Relaxed surfaces of AgMgGe22O46 (P-1)

Miller indices refer to the conventional cell with roughly a = 5.7 Å, b = 10.0 Å, c = 13.0 Å, alpha = 72.0°, beta = 77.4°, gamma = 90.0°. A slab's termination, or an adsorbate's site, needn't be the most stable one. Unless it was free, the lattice is the bulk crystal's, which may come from another functional.

A (010) slab (1 Ag, 22 Ge, 1 Mg and 46 O atoms, net moment 1 μB), relaxed in r2SCAN with the first 24 atoms held:
70
Lattice="5.7172 0 0 -2.8322 12.6691 0 0 0 23.1753" pbc="T T F"
O 0.015 3.184 9.148
O 2.862 3.185 9.148
O 0.022 9.508 9.052
O 2.876 9.51 9.056
Ge -0.001 0.007 10.346
Ge 4.297 3.176 10.348
O 4.297 5.111 10.322
Ge 0.006 6.344 10.308
Ge 2.876 6.35 10.305
O 1.44 7.54 10.307
O -1.412 7.55 10.276
Ge -1.396 9.533 10.296
Ge 1.435 9.497 10.301
O 1.454 11.465 10.349
Ge 2.869 0.012 10.358
O 1.435 1.245 10.413
O 4.296 1.255 10.383
Ge 1.439 3.177 10.358
O 1.441 5.121 10.354
O -1.398 11.479 10.375
O 2.882 9.488 11.423
O 0.016 9.496 11.473
O 0.011 3.2 11.581
O 2.866 3.195 11.581
O 0.002 0.036 6.002
O 2.861 0.036 5.999
O 0.014 6.32 5.954
O 2.873 6.319 5.955
Ge -1.415 6.345 7.034
Ge 1.443 6.343 7.034
O -1.411 8.347 6.984
O 1.447 8.346 6.985
O -1.405 10.685 7.012
O 1.452 10.685 7.008
Ge 1.432 0.01 7.076
Ge 4.289 0.009 7.077
O 1.436 2.009 7.094
O 4.294 2.009 7.099
O 1.44 4.335 7.059
O 4.298 4.335 7.065
Ge 0.021 9.511 7.249
Ge 0.009 3.177 7.318
Ge 2.867 3.177 7.318
Ge 2.879 9.512 7.258
O 0.005 0.019 8.446
O 2.86 0.021 8.446
O 0.016 6.328 8.392
O 2.869 6.332 8.393
O -0.018 6.352 12.248
O 2.88 6.373 12.245
O 5.713 -0.001 12.3
O 0.074 12.645 12.301
Mg 0.18 9.771 13.315
Ge 0.055 3.217 13.387
Ge 2.822 3.209 13.386
Ge 4.288 6.201 13.538
Ge 4.32 0.236 13.593
Ge 1.419 6.579 13.611
Ag 2.932 9.459 13.609
O 1.441 2.015 13.678
O 4.301 2.081 13.66
O 4.287 4.342 13.659
O 1.442 4.395 13.682
O 1.296 8.367 13.732
Ge -1.391 12.506 13.678
O -1.291 10.714 13.834
O -0.059 6.433 14.667
O 2.922 6.526 14.65
O 0.117 12.627 14.712
O 2.846 12.644 14.722

A (010) slab (1 Ag, 22 Ge, 1 Mg and 46 O atoms, net moment 1 μB), relaxed in r2SCAN with the first 22 atoms held:
70
Lattice="5.7172 0 0 -2.8322 12.6691 0 0 0 23.1753" pbc="T T F"
O -0.059 6.433 6.008
O 2.922 6.526 6.025
O 0.117 12.627 5.963
O 2.846 12.644 5.953
O -1.291 10.714 6.842
O 1.296 8.367 6.944
O 1.441 2.015 6.998
O 4.301 2.081 7.016
O 4.287 4.342 7.016
O 1.442 4.395 6.993
Ge -1.391 12.506 6.998
Ge 4.32 0.236 7.082
Ge 4.288 6.201 7.137
Ge 1.419 6.579 7.065
Ag 2.932 9.459 7.067
Ge 0.055 3.217 7.288
Ge 2.822 3.209 7.289
Mg 0.18 9.771 7.361
O 5.713 -0.001 8.376
O -0.018 6.352 8.427
O 2.88 6.373 8.43
O 0.074 12.645 8.375
O 0.01 3.2 9.09
O 2.867 3.198 9.092
O 0.019 9.516 9.203
O 2.875 9.52 9.183
Ge 0.005 0.012 10.337
Ge 2.868 0.013 10.34
O 1.439 1.287 10.276
O 4.297 1.292 10.282
Ge 1.439 3.187 10.318
Ge 4.297 3.188 10.319
O 1.439 5.083 10.322
O 4.296 5.079 10.327
Ge -1.408 9.525 10.322
Ge 1.446 9.504 10.333
O -1.399 11.464 10.32
O 1.46 11.456 10.342
Ge 0.008 6.356 10.371
Ge 2.871 6.359 10.371
O -1.416 7.586 10.369
O 1.44 7.577 10.353
O 0.01 3.173 11.516
O 2.867 3.174 11.517
O 0.018 9.525 11.583
O 2.88 9.524 11.571
O 0.006 0.038 12.233
O 2.862 0.038 12.234
O 0.012 6.34 12.262
O 2.87 6.342 12.262
Ge 0.008 3.185 13.34
Ge 2.867 3.186 13.341
Ge 0.02 9.521 13.375
Ge 2.879 9.521 13.371
Ge 1.431 0.018 13.603
Ge 4.29 0.016 13.603
O 1.436 2.021 13.589
O 4.294 2.021 13.588
O 1.439 4.35 13.59
O 4.298 4.35 13.589
Ge -1.416 6.357 13.627
Ge 1.443 6.355 13.627
O -1.413 8.353 13.649
O 1.449 8.353 13.645
O -1.407 10.692 13.634
O 1.454 10.691 13.636
O 0.002 0.037 14.677
O 2.86 0.033 14.677
O 0.014 6.338 14.702
O 2.872 6.333 14.702

A (010) slab with OH added as an adsorbate (1 Ag, 22 Ge, 1 H, 1 Mg and 47 O atoms), relaxed in r2SCAN with the first 24 atoms held:
72
Lattice="5.7172 0 0 -2.8322 12.6691 0 0 0 23.1753" pbc="T T F"
O 0.002 0.036 6.001
O 2.861 0.036 5.999
O 0.014 6.32 5.953
O 2.873 6.319 5.955
Ge -1.415 6.345 7.034
Ge 1.443 6.343 7.034
O -1.411 8.347 6.984
O 1.447 8.346 6.985
O -1.405 10.685 7.012
O 1.452 10.685 7.007
Ge 1.432 0.01 7.075
Ge 4.289 0.009 7.076
O 1.436 2.009 7.094
O 4.294 2.009 7.099
O 1.44 4.335 7.059
O 4.298 4.335 7.065
Ge 0.021 9.511 7.249
Ge 0.009 3.177 7.317
Ge 2.867 3.177 7.317
Ge 2.879 9.512 7.258
O 0.005 0.019 8.445
O 2.86 0.021 8.446
O 0.016 6.328 8.392
O 2.869 6.332 8.392
O 0.018 9.501 9.04
O 0.01 3.179 9.147
O 2.869 3.177 9.149
O 2.875 9.498 9.102
Ge 2.866 0.003 10.319
Ge 1.441 3.168 10.346
Ge 4.299 3.166 10.344
O 1.443 5.063 10.341
O 4.295 5.062 10.344
Ge 0.009 6.34 10.272
Ge 2.87 6.342 10.253
O -1.423 7.544 10.308
O 1.444 7.537 10.329
O -1.396 11.464 10.333
O 1.453 11.459 10.313
Ge -2.827 12.664 10.311
O 1.439 1.29 10.371
O 4.299 1.29 10.377
Ge -1.383 9.524 10.357
Ge 1.408 9.512 10.362
O 0.012 9.467 11.464
O 2.864 9.551 11.499
O 0.011 3.185 11.587
O 2.874 3.195 11.597
O -0.026 6.266 12.248
O 2.864 6.364 12.228
O -2.801 12.631 12.234
O 2.908 0.033 12.253
Ge 0.072 3.166 13.384
Ge 2.823 3.176 13.397
Ge 4.388 0.143 13.532
Ge 4.213 6.155 13.492
Ge 1.383 6.592 13.501
Ag 2.997 9.444 13.498
O 1.352 8.415 13.621
O -1.073 10.483 13.574
Ge -1.275 12.287 13.565
O 1.466 2.015 13.739
O 4.335 2.025 13.686
O 4.293 4.321 13.718
O 1.405 4.41 13.684
O 2.82 6.431 14.637
O -0.202 6.786 14.584
Mg -0.248 8.951 14.566
O -2.766 12.404 14.608
O 0.197 12.45 14.646
O 3.603 8.938 15.343
H 3.236 8.029 15.419

A (010) slab with O added as an adsorbate (1 Ag, 22 Ge, 1 Mg and 47 O atoms, net moment 1 μB), relaxed in r2SCAN with the first 24 atoms held:
71
Lattice="5.7172 0 0 -2.8322 12.6691 0 0 0 23.1753" pbc="T T F"
O 0.002 0.036 6.001
O 2.861 0.036 5.999
O 0.014 6.32 5.953
O 2.873 6.319 5.955
Ge -1.415 6.345 7.034
Ge 1.443 6.343 7.034
O -1.411 8.347 6.984
O 1.447 8.346 6.985
O -1.405 10.685 7.012
O 1.452 10.685 7.007
Ge 1.432 0.01 7.075
Ge 4.289 0.009 7.076
O 1.436 2.009 7.094
O 4.294 2.009 7.099
O 1.44 4.335 7.059
O 4.298 4.335 7.065
Ge 0.021 9.511 7.249
Ge 0.009 3.177 7.317
Ge 2.867 3.177 7.317
Ge 2.879 9.512 7.258
O 0.005 0.019 8.445
O 2.86 0.021 8.446
O 0.016 6.328 8.392
O 2.869 6.332 8.392
O -0.003 3.235 9.146
O 2.859 3.237 9.146
O 0.028 9.52 9.062
O 2.89 9.531 9.076
Ge 2.864 6.377 10.238
Ge 0.012 0.028 10.321
Ge 2.871 0.017 10.32
O 1.448 1.274 10.313
O 4.282 1.279 10.331
Ge 0.008 6.395 10.276
O -1.434 7.597 10.269
O 1.461 7.591 10.292
Ge 1.469 9.549 10.332
Ge -1.392 9.556 10.342
O 1.471 11.456 10.329
Ge 1.442 3.166 10.366
Ge 4.258 3.171 10.375
O 1.431 5.133 10.419
O 4.285 5.128 10.427
O -1.391 11.457 10.354
O -0.006 3.063 11.509
O 0.055 9.495 11.464
O 2.894 9.518 11.504
O 2.83 3.149 11.605
O 0.023 0.068 12.247
O 2.894 0.017 12.252
O -0.064 6.66 12.253
O 2.848 6.562 12.41
O 4.335 4.37 13.215
O 1.246 4.545 13.243
Ge 0.01 3.181 13.293
Mg -0.014 9.038 13.306
Ge 4.256 6.115 13.438
Ge 4.276 0.256 13.559
Ge 2.762 3.372 13.591
Ge 1.307 6.396 13.621
Ge -1.379 12.338 13.586
Ag 2.945 9.44 13.69
O -1.124 10.55 13.707
O 4.283 2.117 13.754
O 1.396 2.174 13.814
O 1.479 8.154 14.077
O 2.804 12.367 14.598
O -0.259 6.475 14.668
O 0.045 12.646 14.661
O 2.79 5.772 14.795
O 2.787 4.368 15.205

A (010) slab with O2H added as an adsorbate (1 Ag, 22 Ge, 1 H, 1 Mg and 48 O atoms), relaxed in r2SCAN with the first 24 atoms held:
73
Lattice="5.7172 0 0 -2.8322 12.6691 0 0 0 23.1753" pbc="T T F"
O 0.002 0.036 6.001
O 2.861 0.036 5.999
O 0.014 6.32 5.953
O 2.873 6.319 5.955
Ge -1.415 6.345 7.034
Ge 1.443 6.343 7.034
O -1.411 8.347 6.984
O 1.447 8.346 6.985
O -1.405 10.685 7.012
O 1.452 10.685 7.007
Ge 1.432 0.01 7.075
Ge 4.289 0.009 7.076
O 1.436 2.009 7.094
O 4.294 2.009 7.099
O 1.44 4.335 7.059
O 4.298 4.335 7.065
Ge 0.021 9.511 7.249
Ge 0.009 3.177 7.317
Ge 2.867 3.177 7.317
Ge 2.879 9.512 7.258
O 0.005 0.019 8.445
O 2.86 0.021 8.446
O 0.016 6.328 8.392
O 2.869 6.332 8.392
O 0.011 3.195 9.138
O 2.866 3.191 9.139
O 0.015 9.51 9.065
O 2.877 9.512 9.076
Ge 0.002 0.007 10.32
Ge 2.867 0.015 10.321
O 1.436 1.292 10.347
O 4.298 1.297 10.337
Ge 1.439 3.175 10.332
Ge 4.297 3.174 10.329
O 4.296 5.072 10.343
Ge 2.872 6.349 10.276
Ge 0.01 6.352 10.279
O -1.423 7.568 10.297
O 1.447 7.557 10.308
Ge -1.412 9.534 10.347
Ge 1.437 9.509 10.334
O -1.397 11.457 10.346
O 1.451 11.45 10.326
O 1.443 5.075 10.351
O 0.02 9.459 11.479
O 2.855 9.515 11.486
O 0.01 3.183 11.562
O 2.868 3.181 11.566
O -0.002 0.042 12.233
O 2.9 0.072 12.233
O -0.015 6.358 12.225
O 2.885 6.348 12.254
Ge 0.054 3.163 13.356
Ge 2.826 3.16 13.362
Mg -0.058 9.274 13.408
Ge 4.311 0.184 13.54
Ge 4.284 6.124 13.504
O -1.212 10.708 13.522
O 4.298 4.295 13.626
O 1.431 4.372 13.643
Ge 1.429 6.489 13.591
Ag 2.961 9.504 13.596
Ge -1.371 12.479 13.589
O 1.439 1.996 13.685
O 4.31 2.041 13.668
O 1.436 8.279 13.775
O -0.09 6.452 14.631
O 2.853 12.515 14.631
O 2.912 6.309 14.673
O 0.106 12.602 14.65
O -1.94 9.099 15.406
H 3.085 7.395 15.746
O 3.085 8.3 16.23

A (010) slab with O2H added as an adsorbate (1 Ag, 22 Ge, 1 H, 1 Mg and 48 O atoms), relaxed in r2SCAN with the first 24 atoms held:
73
Lattice="5.7172 0 0 -2.8322 12.6691 0 0 0 23.1753" pbc="T T F"
O 0.002 0.036 6.001
O 2.861 0.036 5.999
O 0.014 6.32 5.953
O 2.873 6.319 5.955
Ge -1.415 6.345 7.034
Ge 1.443 6.343 7.034
O -1.411 8.347 6.984
O 1.447 8.346 6.985
O -1.405 10.685 7.012
O 1.452 10.685 7.007
Ge 1.432 0.01 7.075
Ge 4.289 0.009 7.076
O 1.436 2.009 7.094
O 4.294 2.009 7.099
O 1.44 4.335 7.059
O 4.298 4.335 7.065
Ge 0.021 9.511 7.249
Ge 0.009 3.177 7.317
Ge 2.867 3.177 7.317
Ge 2.879 9.512 7.258
O 0.005 0.019 8.445
O 2.86 0.021 8.446
O 0.016 6.328 8.392
O 2.869 6.332 8.392
O 0.011 3.2 9.139
O 2.865 3.199 9.14
O 0.016 9.531 9.067
O 2.88 9.53 9.086
Ge -0.004 0.024 10.308
Ge 2.865 0.03 10.311
O 1.434 1.301 10.336
O 4.293 1.309 10.311
Ge 1.439 3.188 10.334
Ge 4.297 3.187 10.329
O 1.445 5.077 10.347
O 4.3 5.077 10.342
Ge 0.014 6.357 10.288
Ge 2.877 6.359 10.281
O -1.414 7.582 10.282
O 1.448 7.567 10.287
Ge 1.429 9.502 10.332
Ge -1.395 9.538 10.357
O -1.4 11.472 10.361
O 1.449 11.462 10.351
O 0.033 9.455 11.5
O 2.853 9.505 11.483
O 0.007 3.171 11.569
O 2.869 3.179 11.574
O -0.028 0.122 12.221
O 2.902 0.144 12.229
O 0.003 6.356 12.223
O 2.891 6.374 12.222
O -1.278 10.79 13.255
Ge 0.05 3.161 13.364
Ge 2.826 3.179 13.371
Ge 4.305 0.195 13.542
Ge 4.282 6.156 13.517
Mg -0.008 9.448 13.52
Ag 2.99 9.545 13.508
Ge -1.391 12.558 13.511
O 4.308 4.307 13.621
Ge 1.448 6.56 13.594
O 1.444 1.963 13.682
O 4.295 2.044 13.728
O 1.425 4.336 13.678
O 1.464 8.36 13.732
O 2.904 6.342 14.641
O -0.074 6.526 14.615
O 0.093 12.479 14.624
O 2.861 12.494 14.614
O 3.541 9.294 15.412
O -0.822 9.649 15.569
H -0.846 10.594 15.818

A (010) slab (1 Ag, 22 Ge, 1 Mg and 46 O atoms, net moment 1 μB), relaxed in r2SCAN with the first 24 atoms held:
70
Lattice="5.7172 0 0 -2.8322 12.6691 0 0 0 23.1753" pbc="T T F"
O 0.002 0.036 6.001
O 2.861 0.036 5.999
O 0.014 6.32 5.953
O 2.873 6.319 5.955
Ge -1.415 6.345 7.034
Ge 1.443 6.343 7.034
O -1.411 8.347 6.984
O 1.447 8.346 6.985
O -1.405 10.685 7.012
O 1.452 10.685 7.007
Ge 1.432 0.01 7.075
Ge 4.289 0.009 7.076
O 1.436 2.009 7.094
O 4.294 2.009 7.099
O 1.44 4.335 7.059
O 4.298 4.335 7.065
Ge 0.021 9.511 7.249
Ge 0.009 3.177 7.317
Ge 2.867 3.177 7.317
Ge 2.879 9.512 7.258
O 0.005 0.019 8.445
O 2.86 0.021 8.446
O 0.016 6.328 8.392
O 2.869 6.332 8.392
O 0.009 3.163 9.143
O 2.867 3.166 9.142
O 0.018 9.514 9.054
O 2.879 9.513 9.071
Ge 0.008 -0.001 10.332
Ge 1.438 3.178 10.339
Ge 4.296 3.178 10.338
O 1.436 5.072 10.328
O 4.295 5.07 10.326
Ge 0.006 6.349 10.281
Ge 2.868 6.349 10.283
O -1.42 7.574 10.274
O 1.44 7.566 10.29
Ge -1.414 9.511 10.331
Ge 1.448 9.49 10.317
O 1.464 11.443 10.322
O -1.4 11.452 10.344
Ge 0.037 12.664 10.326
O 1.443 1.277 10.396
O 4.296 1.281 10.393
O 0.016 9.5 11.442
O 2.873 9.505 11.489
O 0.009 3.199 11.569
O 2.866 3.195 11.566
O -0.02 6.357 12.212
O 2.868 6.365 12.212
O 0.081 12.59 12.282
O -2.827 12.656 12.285
Mg 0.239 9.87 13.264
Ge 0.056 3.224 13.367
Ge 2.817 3.212 13.365
Ge 4.286 6.203 13.505
Ge 4.319 0.245 13.57
O 4.301 2.084 13.638
O 4.281 4.348 13.646
Ge 1.409 6.606 13.579
O 1.438 2.018 13.661
O 1.442 4.403 13.67
O 1.272 8.393 13.698
Ag 2.953 9.433 13.678
Ge -1.397 12.49 13.677
O -1.272 10.7 13.873
O -0.062 6.433 14.634
O 2.925 6.577 14.608
O 0.115 12.649 14.694
O 2.834 12.63 14.707
